Relaxed structures from a DFT study of interstitial O in YAl3N4 (Cm)

They can include metastable forms and reference structures, such as a clean host or a free molecule. Learned potentials proposed many of the starting structures, and made any amorphous part.

A periodic cell (Al54N72OY18, charge -1, atomic moments summing to 0.7 μB), relaxed in r2SCAN:
145
Lattice="-6.4205 -3.2708 -10.0826 -5.9223 -11.4476 0.0128 -11.8446 6.5415 0.0256" pbc="T T T"
Y -18.328 -6.55 -10.055
O -21.856 -8.732 -9.552
N -12.174 -9.852 -8.751
N -12.187 -6.562 -8.761
N -12.184 -3.267 -8.756
N -12.16 -13.131 -8.703
N -18.141 -8.168 -8.686
N -18.098 -4.904 -8.732
N -18.113 -1.615 -8.735
N -12.168 0.014 -8.742
N -18.196 1.644 -8.69
N -15.44 -9.811 -8.614
N -9.523 -8.195 -8.645
N -15.445 -6.547 -8.604
N -21.357 -4.945 -8.58
N -9.545 -4.914 -8.633
N -15.439 -3.257 -8.611
N -9.508 -1.642 -8.631
N -15.415 0.023 -8.593
Al -10.469 -9.836 -8.001
Al -16.414 -8.178 -7.988
Al -10.483 -6.554 -8.015
Al -16.394 -4.896 -7.984
Al -10.479 -3.274 -8.008
Al -16.403 -1.596 -7.997
Al -10.463 -0.005 -7.996
Al -16.427 1.756 -8.016
Al -10.532 -13.052 -7.823
Al -13.666 -9.825 -7.649
Al -13.667 -6.55 -7.649
Al -19.565 -4.906 -7.597
Al -7.791 -4.9 -7.616
Al -13.667 -3.27 -7.646
Al -7.743 -1.652 -7.629
Al -19.604 -1.63 -7.627
Al -13.644 0.006 -7.618
N -15.403 3.374 -7.544
Al -19.429 -8.157 -7.359
N -13.519 -8.189 -6.682
N -13.544 -4.913 -6.678
N -19.462 -3.26 -6.655
N -13.514 -1.646 -6.661
N -13.552 -11.432 -6.644
N -7.694 -6.563 -6.645
N -7.677 -3.26 -6.613
N -13.427 1.562 -6.554
N -19.34 -6.444 -6.53
N -11.057 -6.551 -6.154
N -11.022 -9.82 -6.128
N -16.977 -8.185 -6.111
N -16.913 -4.865 -6.108
N -11.051 -3.285 -6.147
N -16.988 -1.612 -6.133
N -10.986 -0.037 -6.118
N -17.104 1.608 -6.071
N -5.224 -1.58 -6.005
Al -11.936 -4.915 -5.655
Al -11.961 -11.411 -5.557
Al -11.917 -8.196 -5.644
Al -6.071 -6.546 -5.62
Al -6.06 -3.273 -5.58
Al -17.849 -3.248 -5.631
Al -11.916 -1.645 -5.628
Al -17.788 -6.5 -5.542
Al -11.88 1.581 -5.542
Y -15.021 -8.232 -5.086
Y -20.965 -6.558 -5.057
Y -15.043 -1.577 -5.09
Y -15.111 1.659 -5.149
Y -9.081 -9.836 -5.037
Y -9.158 -6.551 -5.023
Y -14.999 -4.891 -5.029
Y -9.16 -3.278 -5.008
Y -9.085 -0.038 -5.012
N -14.882 -6.597 -3.768
N -8.965 -11.48 -3.695
N -8.993 -8.192 -3.689
N -8.997 -4.92 -3.671
N -14.881 -3.198 -3.748
N -8.983 -1.66 -3.65
N -14.915 0.053 -3.721
N -8.978 1.62 -3.69
N -14.91 3.241 -3.718
N -12.204 -8.217 -3.618
N -18.169 -6.587 -3.586
N -6.339 -6.55 -3.564
N -12.235 -4.913 -3.623
N -18.203 -3.246 -3.626
N -12.214 -1.624 -3.584
N -6.329 -3.281 -3.537
N -6.329 0.005 -3.543
N -12.199 1.613 -3.539
Al -7.29 -8.171 -2.956
Al -13.153 -6.604 -3.046
Al -13.181 -3.241 -3
Al -13.217 0.007 -2.963
Al -13.209 3.235 -2.965
Al -19.091 -4.927 -2.928
Al -7.291 -4.914 -2.939
Al -7.278 -1.651 -2.922
Al -7.279 1.627 -2.944
Al -16.419 -6.596 -2.697
Al -16.432 -3.232 -2.71
Al -10.462 -8.201 -2.579
Al -10.48 -4.918 -2.571
Al -4.532 -3.285 -2.609
Al -10.47 -1.634 -2.557
Al -16.392 0.008 -2.599
Al -4.527 -0.019 -2.602
Al -10.45 1.634 -2.57
N -16.334 -4.904 -1.916
N -10.319 -9.836 -1.597
N -10.362 -6.56 -1.585
N -4.419 -4.916 -1.615
N -10.377 -3.283 -1.57
N -16.287 -1.652 -1.625
N -4.391 -1.65 -1.619
N -10.334 0.001 -1.577
N -10.339 3.288 -1.617
N -13.693 -6.602 -1.244
N -13.789 -3.318 -1.154
N -7.836 -8.185 -1.079
N -7.862 -4.914 -1.071
N -7.844 -1.642 -1.055
N -13.779 -0.039 -1.089
N -1.858 -0.013 -1.094
N -7.843 1.644 -1.08
N -13.755 3.245 -1.089
Al -14.694 -5.004 -0.981
Al -8.697 -9.842 -0.57
Al -8.739 -6.556 -0.565
Al -8.745 -3.277 -0.55
Al -14.672 -1.681 -0.602
Al -2.77 -1.638 -0.588
Al -8.724 0.005 -0.551
Al -14.653 1.617 -0.57
Al -8.728 3.304 -0.593
Y -5.904 -8.228 0.005
Y -11.881 -6.524 0.016
Y -17.59 -4.936 -0.014
Y -5.918 -4.936 -0.011
Y -5.888 -1.645 -0.009
Y -11.85 0.009 0.012
Y -5.904 1.65 -0.008
Y -11.826 3.304 0.015

A periodic cell (Al27N36OY9, charge -2), relaxed in r2SCAN:
73
Lattice="0 -9.8123 0 9.1326 0 5.0285 -8.6343 -4.9061 5.0669" pbc="T T T"
N 0.215 -8.196 1.268
N 0.176 -4.82 1.271
N 0.08 -1.531 1.338
Al 1.831 -1.578 2.009
Al 1.897 -8.196 2.082
Al 1.857 -4.885 2.063
Al -1.292 -8.212 2.374
Al -1.324 -4.867 2.37
Al -1.373 -1.605 2.417
N -1.185 -6.534 3.254
N -1.223 -9.786 3.444
N -1.244 -3.26 3.364
N 4.788 -1.661 3.439
N 4.703 -8.141 3.505
N 4.637 -4.898 3.521
N -4.694 -9.899 3.918
N 1.324 -8.187 3.916
N 1.275 -4.89 3.914
N 1.289 -1.613 3.881
N -4.278 -6.698 4.028
N -4.667 -3.437 4.022
N 7.202 -0.008 3.977
Al 0.387 -6.567 4.346
Al 0.398 -9.81 4.441
Al 0.365 -3.218 4.362
Al -5.552 -11.544 4.454
Al 6.343 -8.193 4.466
Al -5.499 -8.144 4.468
O -6.673 -6.15 4.528
Al 6.315 -4.888 4.463
Al 6.376 -1.65 4.471
Al -5.213 -5.152 4.793
Y 3.227 -1.68 4.939
Y -2.789 -9.781 4.994
Y -8.504 -8.058 5.011
Y -2.637 -13.063 5.085
Y 3.201 -8.132 5.128
Y -2.379 -6.567 5.171
Y 3.125 -4.962 5.17
N -0.191 -6.684 6.172
N -0.051 -12.882 6.259
N 3.351 -9.879 6.302
N -2.666 -11.382 6.392
N -2.619 -8.274 6.449
N -2.513 -4.854 6.444
N 3.328 -3.248 6.389
N -5.831 -11.452 6.519
N 0.101 -9.83 6.47
N -5.822 -8.175 6.525
N 6.066 -8.234 6.473
N 6.045 -4.903 6.473
N 5.998 -1.671 6.522
N 3.502 -6.543 6.553
N -5.684 -14.703 6.687
Al -0.937 -11.389 7.074
Al 5.038 -9.862 7.09
Al -0.867 -8.227 7.09
Al -0.63 -4.928 7.111
Al 5.242 -6.585 7.195
Al 5.029 -3.322 7.152
Al 1.675 -3.211 7.276
Al 1.87 -9.897 7.437
Al -4.086 -11.425 7.548
Al -4.079 -8.195 7.528
Al -3.939 -4.887 7.602
N 1.199 -4.906 7.708
Al 2.127 -6.505 7.762
N 1.952 -11.532 8.439
N 2.043 -8.319 8.367
N -1.438 -11.435 8.978
N -1.354 -8.194 9.01
Y 0.637 -4.879 9.918
Y 0.486 -11.41 10.077

A periodic cell (Al54N72OY18, charge -2), relaxed in r2SCAN:
145
Lattice="-6.4205 -3.2708 -10.0826 -5.9223 -11.4476 0.0128 -11.8446 6.5415 0.0256" pbc="T T T"
Y -18.284 -9.808 -10.053
Y -12.312 -1.635 -10.06
Y -12.313 -8.182 -10.046
Y -18.006 -6.57 -9.967
Y -12.304 -4.897 -10.042
N -18.088 -1.603 -8.778
N -18.109 1.732 -8.793
N -12.253 -13.01 -8.7
N -12.113 -9.843 -8.735
N -18.061 -8.232 -8.651
N -9.525 -8.187 -8.658
N -12.17 -6.531 -8.701
N -18.071 -4.863 -8.698
N -12.215 -3.256 -8.687
N -12.201 0 -8.706
N -15.401 -9.831 -8.571
N -21.336 -8.165 -8.588
N -15.432 -6.558 -8.608
N -9.54 -4.892 -8.647
N -15.418 -3.267 -8.585
N -9.551 -1.645 -8.586
N -15.437 0.012 -8.609
N -21.267 -4.914 -8.441
Al -22.361 -6.513 -7.997
Al -10.448 -6.545 -7.973
Al -10.499 -3.264 -7.972
Al -16.402 -1.618 -7.985
Al -10.488 -0.008 -7.976
Al -16.404 1.683 -8.032
Al -10.42 -9.829 -7.937
Al -16.36 -8.234 -7.934
Al -16.361 -4.89 -7.943
Al -7.756 -4.853 -7.703
Al -19.591 -1.621 -7.676
Al -13.604 -9.842 -7.629
Al -19.577 -8.174 -7.599
Al -13.652 -6.544 -7.592
Al -19.539 -4.897 -7.561
Al -13.681 -3.267 -7.561
Al -7.771 -1.606 -7.626
Al -13.684 -0.007 -7.59
N -7.641 -6.509 -6.782
N -13.464 -8.194 -6.651
N -7.657 -3.263 -6.651
N -19.468 -3.227 -6.695
N -13.526 -11.425 -6.588
N -19.397 -6.547 -6.609
N -13.568 -4.924 -6.573
N -13.614 -1.63 -6.553
N -13.531 1.638 -6.614
N -16.968 1.684 -6.195
N -10.956 -9.819 -6.072
N -16.919 -8.221 -6.066
N -10.97 -6.544 -6.094
N -16.921 -4.92 -6.103
N -11.085 -3.276 -6.108
N -16.994 -1.615 -6.144
N -5.137 -1.635 -6.143
N -11.06 -0.025 -6.107
Al -17.885 0.063 -5.719
Al -11.893 -11.434 -5.584
Al -11.848 -8.192 -5.588
Al -17.813 -6.572 -5.573
Al -11.913 -4.942 -5.577
Al -17.891 -3.288 -5.637
Al -6.031 -3.254 -5.65
Al -11.97 -1.643 -5.571
Al -11.931 1.611 -5.577
Y -15.071 1.598 -5.063
Y -15.043 4.859 -5.073
Y -14.961 -8.228 -5.048
Y -8.981 -6.551 -5.004
Y -9.15 -3.257 -5.045
Y -9.122 -0.005 -5.031
Y -8.955 -9.836 -4.93
Y -15.039 -4.878 -4.906
Y -15.148 -1.691 -4.914
N -6.438 -6.319 -3.858
N -18.456 -3.432 -3.834
N -9.045 -11.568 -3.682
N -14.868 -6.61 -3.708
N -9.02 -4.876 -3.701
N -8.96 -1.631 -3.684
N -14.936 0.002 -3.667
N -8.97 1.611 -3.666
N -14.925 3.224 -3.702
N -8.913 -8.153 -3.618
N -18.16 -6.64 -3.573
N -12.201 -4.949 -3.559
N -6.315 -3.226 -3.593
N -6.312 0 -3.557
N -12.206 -8.199 -3.546
N -14.79 -3.26 -3.508
N -12.187 -1.651 -3.538
N -12.246 1.564 -3.528
Al -7.056 -8.237 -2.952
Al -19.141 -4.982 -2.98
Al -7.302 -4.847 -3.005
Al -7.258 -1.621 -2.951
Al -13.222 3.204 -2.954
Al -13.177 -6.578 -2.925
Al -13.06 -3.303 -2.871
Al -13.247 -0.081 -2.913
Al -7.258 1.622 -2.932
Al -4.747 -6.47 -2.801
Al -10.407 -8.191 -2.554
Al -16.382 -6.649 -2.613
Al -10.454 -4.935 -2.572
Al -4.554 -3.279 -2.607
Al -10.428 -1.646 -2.566
Al -4.563 -0.036 -2.587
Al -10.461 1.586 -2.569
Al -16.194 -3.239 -2.317
N -17.087 -1.609 -2.312
N -16.228 -5.065 -1.697
N -10.324 -9.852 -1.582
N -10.333 -6.548 -1.551
N -4.471 -4.943 -1.649
N -10.256 -3.286 -1.62
N -4.419 -1.67 -1.589
N -10.317 -0.034 -1.559
N -10.333 3.202 -1.595
N -13.765 -6.573 -1.074
N -7.8 -4.933 -1.1
N -7.8 -1.638 -1.072
N -1.875 -0.035 -1.104
N -7.819 1.617 -1.062
N -13.79 3.196 -1.086
N -7.845 -8.211 -1.006
N -13.43 -3.389 -1.007
N -13.852 -0.166 -1.022
Al -8.697 -9.83 -0.556
Al -8.698 -6.585 -0.553
Al -14.637 -4.858 -0.57
Al -8.652 -3.291 -0.6
Al -2.792 -1.654 -0.593
Al -14.697 1.551 -0.579
Al -8.723 3.255 -0.567
O -15.839 -2.91 -0.526
Al -8.704 -0.011 -0.536
Al -14.417 -1.876 -0.26
Y -5.787 -8.163 -0.118
Y -17.659 -4.781 -0.036
Y -11.86 0.004 0.005
Y -11.85 3.323 -0.014

A periodic cell (Al27N36OY9, charge -2), relaxed in r2SCAN:
73
Lattice="0 -9.8123 0 9.1326 0 5.0285 -8.6343 -4.9061 5.0669" pbc="T T T"
Y 0.093 -3.268 0.054
Y 0.098 -0.002 0.06
N 0.079 -8.186 1.391
N 0.071 -4.894 1.385
N 0.153 -1.637 1.423
Al 1.866 -7.972 2.086
Al 1.859 -5.093 2.075
Al 1.868 -1.634 2.147
Al -1.347 -8.184 2.521
Al -1.353 -4.9 2.518
Al -1.382 -1.637 2.478
Al 4.864 -6.549 2.84
O 3.052 -6.557 3.129
N 4.762 -1.639 3.446
N -1.295 -9.848 3.497
N -1.271 -6.54 3.499
N -1.296 -3.237 3.496
N 4.924 -8.313 3.561
N 4.922 -4.782 3.557
N -4.642 -9.814 3.89
N -4.644 -3.268 3.891
N 1.28 -11.449 4.008
N 1.134 -8.207 3.982
N -4.673 -6.543 3.954
N 7.237 -6.545 3.999
N 1.138 -4.878 3.976
Al -5.624 -11.447 4.248
Al 0.34 -9.823 4.49
Al -5.524 -8.209 4.452
Al 0.344 -6.543 4.51
Al -5.522 -4.878 4.451
Al 0.339 -3.266 4.489
Al 6.382 -1.637 4.479
Al 6.451 -8.23 4.584
Al 6.451 -4.86 4.581
Y 3.164 -8.134 4.878
Y 3.166 -4.966 4.875
Y -2.788 -13.057 5.116
Y -8.47 -11.448 5.081
Y -2.789 -9.849 5.116
Y -2.765 -6.545 5.072
Y 3.243 -1.638 5.056
N -6.314 -11.437 5.923
N 3.361 -9.752 6.314
N 3.361 -6.548 6.328
N 3.359 -3.343 6.309
N -2.541 -8.176 6.405
N -2.539 -4.916 6.408
N -2.574 -11.454 6.499
N 0.062 -9.8 6.505
N 0.11 -6.544 6.543
N 0.063 -3.29 6.505
N 6.007 -1.638 6.474
N -5.786 -8.217 6.56
N 6.055 -8.173 6.552
N -5.783 -4.867 6.558
N 6.052 -4.912 6.551
Al 5.051 -9.773 7.085
Al 5.05 -6.544 7.105
Al 5.048 -3.313 7.084
Al -0.827 -11.452 7.195
Al -0.84 -8.171 7.162
Al -0.839 -4.918 7.165
Al 1.849 -9.782 7.387
Al 1.85 -3.307 7.387
Al 1.903 -6.545 7.47
Al -3.986 -8.176 7.558
Al -3.987 -4.915 7.558
N 1.919 -11.45 8.211
N 2.006 -8.188 8.455
N 2.007 -4.901 8.456
N -1.314 -8.14 9.052
N -1.309 -4.948 9.057

A periodic cell (Al54N72OY18), relaxed in r2SCAN:
145
Lattice="-6.4205 -3.2708 -10.0826 -5.9223 -11.4476 0.0128 -11.8446 6.5415 0.0256" pbc="T T T"
Y -12.364 -8.178 -10.059
Y -12.338 -4.9 -10.063
Y -18.272 -3.3 -10.051
Y -12.331 -1.604 -10.066
Y -18.382 -9.752 -10.013
Y -18.378 -6.596 -10.007
O -20.205 -8.182 -8.881
N -12.246 -13.065 -8.741
N -12.136 -9.818 -8.724
N -21.732 -8.181 -8.736
N -17.759 -8.178 -8.74
N -12.144 -6.542 -8.73
N -18.079 -4.939 -8.709
N -12.185 -3.25 -8.733
N -18.105 -1.649 -8.717
N -12.164 0.043 -8.722
N -18.177 1.609 -8.73
N -15.313 -9.851 -8.576
N -9.494 -8.181 -8.611
N -15.315 -6.502 -8.571
N -21.345 -4.93 -8.577
N -9.53 -4.901 -8.613
N -15.43 -3.263 -8.591
N -9.529 -1.632 -8.611
N -15.437 0.016 -8.588
Al -10.567 -13.018 -7.982
Al -10.447 -9.814 -7.98
Al -16.15 -8.176 -7.986
Al -10.458 -6.547 -7.982
Al -16.371 -4.918 -7.97
Al -10.486 -3.262 -7.983
Al -16.404 -1.639 -7.976
Al -10.455 0.021 -7.98
Al -16.499 1.565 -7.971
Al -13.598 -9.842 -7.595
Al -13.598 -6.516 -7.598
Al -19.559 -4.922 -7.59
Al -7.788 -4.907 -7.63
Al -13.658 -3.257 -7.617
Al -19.584 -1.64 -7.599
Al -7.778 -1.637 -7.627
Al -13.641 0.017 -7.605
Al -19.002 -8.18 -7.407
N -13.52 -11.463 -6.606
N -13.535 -8.179 -6.633
N -19.372 -6.532 -6.581
N -7.646 -6.546 -6.636
N -13.507 -4.883 -6.63
N -19.46 -3.282 -6.622
N -7.638 -3.273 -6.639
N -13.526 -1.62 -6.635
N -13.457 1.623 -6.585
N -11.032 -9.818 -6.105
N -17.009 -8.181 -6.108
N -11.048 -6.545 -6.112
N -16.931 -4.882 -6.091
N -11.035 -3.266 -6.111
N -16.98 -1.621 -6.107
N -5.122 -1.639 -6.127
N -11 -0.015 -6.098
N -16.991 1.627 -6.108
Al -11.921 -11.453 -5.577
Al -11.927 -8.183 -5.587
Al -6.036 -6.541 -5.605
Al -11.918 -4.897 -5.592
Al -17.848 -3.262 -5.589
Al -6.026 -3.272 -5.613
Al -11.919 -1.634 -5.595
Al -17.805 -6.491 -5.515
Al -11.889 1.582 -5.522
Y -15.037 1.651 -5.057
Y -9.102 -9.805 -5.016
Y -15.054 -8.205 -5.033
Y -20.934 -6.551 -5.034
Y -9.134 -6.532 -5.01
Y -15.002 -4.896 -5.025
Y -9.121 -3.278 -5.006
Y -15.044 -1.605 -5.04
Y -9.082 -0.024 -5
N -8.987 -11.465 -3.688
N -9.015 -8.167 -3.668
N -14.926 -6.564 -3.715
N -14.925 -3.237 -3.708
N -14.924 0.031 -3.679
N -8.993 1.63 -3.669
N -14.92 3.267 -3.687
N -12.245 -8.186 -3.563
N -6.344 -6.533 -3.574
N -12.262 -4.902 -3.564
N -9.024 -4.906 -3.642
N -18.191 -3.258 -3.567
N -6.333 -3.276 -3.571
N -9.001 -1.655 -3.644
N -12.246 -1.624 -3.564
N -6.328 -0.007 -3.567
N -18.169 -6.545 -3.54
N -12.235 1.627 -3.536
Al -13.219 -6.559 -2.957
Al -13.221 -3.247 -2.954
Al -7.304 -8.169 -2.945
Al -19.126 -4.904 -2.911
Al -7.308 -4.904 -2.923
Al -7.288 -1.645 -2.923
Al -13.22 0.002 -2.928
Al -7.282 1.634 -2.935
Al -13.216 3.266 -2.935
Al -16.396 -6.55 -2.585
Al -16.414 -3.253 -2.603
Al -4.554 -3.271 -2.591
Al -16.414 0.017 -2.575
Al -4.551 -0.01 -2.592
Al -10.473 1.625 -2.559
Al -10.49 -8.174 -2.549
Al -10.505 -4.904 -2.527
Al -10.491 -1.645 -2.543
N -16.301 -4.897 -1.665
N -10.349 -9.829 -1.59
N -4.449 -4.903 -1.594
N -16.306 -1.624 -1.594
N -4.428 -1.637 -1.602
N -10.351 0.001 -1.569
N -10.371 3.269 -1.593
N -10.414 -6.552 -1.532
N -10.409 -3.262 -1.524
N -7.879 -8.173 -1.087
N -13.831 -6.558 -1.138
N -7.88 -4.907 -1.06
N -13.826 -3.247 -1.134
N -7.852 -1.639 -1.062
N -13.783 -0.001 -1.064
N -1.908 0 -1.081
N -7.847 1.639 -1.067
N -13.794 3.266 -1.077
Al -14.677 -4.901 -0.652
Al -8.735 -9.82 -0.56
Al -2.83 -4.91 -0.575
Al -14.684 -1.635 -0.584
Al -2.812 -1.63 -0.574
Al -8.753 3.272 -0.589
Al -8.77 -6.546 -0.539
Al -8.76 -3.263 -0.531
Al -8.731 0.001 -0.55
Y -5.957 -8.159 -0.006
Y -17.718 -4.908 0.023
Y -11.876 3.245 0.005

A periodic cell (Al27N36OY9), relaxed in r2SCAN:
73
Lattice="0 -9.8123 0 9.1326 0 5.0285 -8.6343 -4.9061 5.0669" pbc="T T T"
Y 0.027 -6.553 0.025
Y 0.037 -3.259 0.022
N 0.163 -8.2 1.376
N 0.164 -4.904 1.36
N 0.125 -1.624 1.383
N 2.821 -9.772 2.051
Al 1.862 -4.892 2.112
Al 1.797 -8.108 2.224
Al 1.794 -1.649 2.181
Al -1.325 -8.193 2.474
Al -1.335 -4.902 2.456
Al -1.341 -1.623 2.485
N -1.221 -6.535 3.437
N 4.726 -4.901 3.438
N -1.224 -9.807 3.485
N 4.791 -8.154 3.496
N -1.239 -3.28 3.455
N 4.802 -1.657 3.5
N -4.576 -6.567 3.86
N -4.615 -3.264 3.892
N 1.23 -11.47 4.03
N -4.654 -9.814 3.972
Al -5.498 -4.926 4.044
N 1.28 -4.898 3.981
N 1.24 -8.144 4.051
Al -5.529 -11.466 4.459
Al 0.373 -9.812 4.528
Al 6.392 -8.178 4.5
Al -5.515 -8.149 4.45
Al 0.37 -6.521 4.501
Al 6.348 -4.902 4.459
Al 0.364 -3.278 4.501
Al 6.395 -1.635 4.509
Y 3.215 -11.427 5.008
Y 3.225 -8.195 5.03
Y -8.474 -4.915 5.047
Y 3.223 -4.902 5.046
Y -2.731 -13.093 5.067
Y -2.736 -9.811 5.074
Y -2.712 -6.535 5.057
O -6.203 -5.095 5.676
N -2.571 -11.453 6.409
N 3.362 -9.818 6.393
N -2.569 -8.17 6.408
N 3.386 -6.568 6.352
N -2.555 -4.909 6.421
N 3.38 -3.231 6.352
N 0.096 -9.809 6.543
N 6.067 -8.198 6.495
N 0.067 -6.552 6.495
N 6.037 -4.903 6.473
N 0.072 -3.255 6.502
N 6.054 -1.618 6.513
N -5.814 -11.462 6.561
N -5.813 -8.14 6.557
Al 5.07 -9.814 7.128
Al 5.116 -6.581 7.06
Al 5.101 -3.231 7.075
Al -0.867 -11.443 7.152
Al -0.867 -8.178 7.155
Al -0.834 -4.904 7.161
Al 1.837 -6.574 7.398
Al 1.84 -3.235 7.407
Al -4.026 -11.452 7.542
Al 1.875 -9.81 7.5
Al -4.027 -8.162 7.539
Al -3.893 -4.907 7.663
N 1.954 -4.908 8.241
N 1.989 -11.459 8.473
N 1.997 -8.156 8.466
N -1.391 -11.438 9.025
N -1.385 -8.183 9.029
N -1.36 -4.904 9.032

A periodic cell (Al54N72OY18), relaxed in r2SCAN:
145
Lattice="-6.4205 -3.2708 -10.0826 -5.9223 -11.4476 0.0128 -11.8446 6.5415 0.0256" pbc="T T T"
Y -12.326 -11.483 -10.067
Y -18.259 -3.261 -10.054
Y -18.249 0.027 -10.051
O -21.747 -8.36 -9.469
N -12.18 -13.111 -8.691
N -12.176 -9.84 -8.732
N -18.135 -8.178 -8.714
N -12.185 -6.551 -8.743
N -18.113 -4.916 -8.723
N -12.186 -3.264 -8.74
N -18.114 -1.616 -8.718
N -12.186 0.024 -8.736
N -18.142 1.652 -8.676
N -15.439 -9.81 -8.605
N -9.518 -8.186 -8.624
N -15.449 -6.546 -8.605
N -21.364 -4.938 -8.582
N -9.525 -4.905 -8.614
N -15.45 -3.257 -8.607
N -9.515 -1.633 -8.613
N -15.445 0.044 -8.589
Al -10.471 -9.822 -7.989
Al -16.414 -8.18 -7.989
N -21.383 -8.146 -8.015
Al -10.48 -6.546 -8
Al -16.407 -4.906 -7.98
Al -10.481 -3.267 -7.997
Al -16.41 -1.617 -7.98
Al -10.477 0.006 -7.992
Al -16.474 1.616 -7.874
Al -10.541 -13.018 -7.845
Al -13.665 -9.826 -7.628
Al -13.669 -6.547 -7.637
Al -19.588 -4.914 -7.601
Al -7.773 -4.894 -7.611
Al -13.673 -3.266 -7.637
Al -19.602 -1.628 -7.608
Al -7.754 -1.648 -7.616
Al -13.661 0.017 -7.617
Al -19.47 -8.179 -7.452
N -13.528 -8.185 -6.663
N -13.549 -4.907 -6.665
N -13.535 -1.632 -6.658
N -13.544 -11.442 -6.622
N -19.44 -6.509 -6.565
N -7.656 -6.549 -6.631
N -19.472 -3.27 -6.642
N -7.641 -3.265 -6.603
N -13.505 1.6 -6.564
N -11.027 -9.82 -6.118
N -16.997 -8.18 -6.118
N -11.056 -6.545 -6.142
N -16.958 -4.894 -6.11
N -11.054 -3.271 -6.139
N -16.986 -1.624 -6.114
N -11.022 -0.007 -6.123
N -5.156 -1.604 -6.022
N -17.03 1.607 -6.022
Al -11.945 -11.426 -5.556
Al -11.92 -8.19 -5.63
Al -6.052 -6.554 -5.58
Al -17.844 -6.522 -5.568
Al -11.936 -4.907 -5.644
Al -17.862 -3.262 -5.616
Al -6.036 -3.269 -5.557
Al -11.927 -1.631 -5.629
Al -11.917 1.606 -5.561
Y -15.042 -8.219 -5.079
Y -15.043 -1.597 -5.063
Y -9.094 -9.814 -5.023
Y -9.15 -6.541 -5.026
Y -15.028 -4.901 -5.04
Y -9.151 -3.275 -5.014
Y -9.111 -0.017 -5.019
Y -15.064 1.643 -5.011
Y -15.026 4.905 -4.974
N -14.888 -6.586 -3.75
N -8.959 -11.44 -3.656
N -8.982 -8.175 -3.682
N -8.979 -4.91 -3.674
N -14.881 -3.229 -3.734
N -8.971 -1.644 -3.663
N -14.899 0.006 -3.667
N -8.982 1.633 -3.685
N -14.902 3.256 -3.652
N -12.205 -8.203 -3.6
N -18.175 -6.569 -3.581
N -6.321 -6.548 -3.55
N -12.224 -4.909 -3.613
N -18.181 -3.245 -3.601
N -12.205 -1.619 -3.592
N -6.314 -3.271 -3.531
N -6.316 0.011 -3.543
N -12.216 1.626 -3.543
Al -13.158 -6.59 -3.035
Al -13.16 -3.233 -3.016
Al -7.283 -8.168 -2.942
Al -19.087 -4.903 -2.906
Al -7.28 -4.908 -2.93
Al -7.272 -1.636 -2.923
Al -13.192 -0.002 -2.936
Al -7.278 1.638 -2.945
Al -13.195 3.252 -2.926
Al -16.417 -6.583 -2.675
Al -16.422 -3.235 -2.678
Al -10.454 -8.19 -2.573
Al -10.465 -4.911 -2.576
Al -4.538 -3.274 -2.569
Al -10.456 -1.631 -2.567
Al -16.389 -0.001 -2.564
Al -4.532 0.003 -2.578
Al -10.458 1.635 -2.569
N -16.312 -4.91 -1.839
N -10.321 -9.818 -1.578
N -10.347 -6.548 -1.589
N -4.414 -4.914 -1.593
N -10.354 -3.274 -1.584
N -16.276 -1.657 -1.601
N -4.391 -1.631 -1.597
N -10.34 0.002 -1.58
N -10.35 3.29 -1.609
N -13.718 -6.569 -1.209
N -13.74 -3.266 -1.174
N -7.834 -8.178 -1.071
N -7.85 -4.908 -1.067
N -7.843 -1.633 -1.059
N -13.763 -0.021 -1.066
N -1.85 0 -1.069
N -7.845 1.652 -1.075
N -13.751 3.261 -1.057
Al -14.628 -4.924 -1.014
Al -8.7 -9.828 -0.552
Al -8.732 -6.547 -0.559
Al -8.734 -3.272 -0.556
Al -14.656 -1.661 -0.59
Al -2.773 -1.623 -0.567
Al -8.726 0.008 -0.555
Al -8.729 3.301 -0.604
Al -14.645 1.627 -0.546
Y -11.866 -6.531 -0.001
Y -17.604 -4.914 0.012
Y -5.916 -4.926 0.009
Y -11.869 -3.276 0.011
Y -5.899 -1.637 0.004
Y -5.908 1.645 0.008

A periodic cell (Al27N36OY9), relaxed in r2SCAN:
73
Lattice="0 -9.8123 0 9.1326 0 5.0285 -8.6343 -4.9061 5.0669" pbc="T T T"
Y 0.043 -9.81 0.033
Y 0.09 -6.524 0.068
N 0.013 -4.8 1.318
N 0.135 -8.191 1.399
N 0.121 -1.623 1.391
O 3.201 -7.075 2.069
Al 1.715 -4.76 2.052
Al 1.83 -1.635 2.12
Al 1.805 -8.302 2.183
Al -1.349 -8.175 2.501
Al -1.4 -4.874 2.477
Al -1.369 -1.626 2.488
Al 4.917 -6.643 2.709
N -1.232 -6.52 3.45
N -1.262 -9.812 3.492
N 4.768 -4.931 3.475
N -1.272 -3.255 3.49
N 4.707 -1.676 3.458
N 4.848 -8.304 3.577
N -4.646 -9.765 3.914
N 1.249 -4.899 3.926
N -4.683 -13.038 3.965
N 1.255 -11.454 3.992
N 1.223 -8.211 4.008
N 7.217 -6.567 3.991
N -4.649 -6.513 3.972
Al -5.584 -11.379 4.301
Al 0.348 -9.828 4.52
Al -5.537 -8.152 4.473
Al 0.37 -6.542 4.473
Al -5.537 -4.887 4.484
Al 6.36 -4.898 4.526
Al 0.354 -3.272 4.494
Al 6.318 -1.648 4.48
Al 6.408 -8.243 4.58
Y 3.204 -8.148 5.003
Y 3.195 -4.902 5.002
Y -2.772 -13.096 5.099
Y 3.199 -11.424 5.058
Y -2.772 -9.863 5.092
Y -2.724 -6.556 5.064
N -6.194 -11.146 6.125
N -2.494 -11.485 6.442
N 3.349 -9.761 6.367
N -2.591 -8.203 6.397
N 3.349 -6.523 6.367
N -2.573 -4.933 6.426
N 3.343 -3.277 6.369
N 0.085 -9.803 6.525
N 6.047 -8.162 6.548
N -5.839 -8.134 6.549
N 0.091 -6.547 6.515
N 5.997 -4.89 6.53
N 0.103 -3.303 6.517
N 6.004 -1.626 6.508
N -5.833 -4.939 6.564
Al 5.06 -9.773 7.112
Al -0.886 -8.186 7.138
Al 5.046 -6.523 7.134
Al 5.036 -3.261 7.126
Al -0.793 -11.464 7.18
Al -0.862 -4.924 7.163
Al 1.842 -9.767 7.452
Al -4.047 -8.204 7.535
Al 1.87 -6.528 7.482
Al 1.851 -3.28 7.466
Al -4.028 -4.946 7.561
N 1.918 -11.42 8.368
N 1.994 -8.158 8.47
N 1.996 -4.897 8.479
N -1.443 -8.178 9.009
N -1.367 -4.96 9.049
Y 0.475 -8.1 10.057
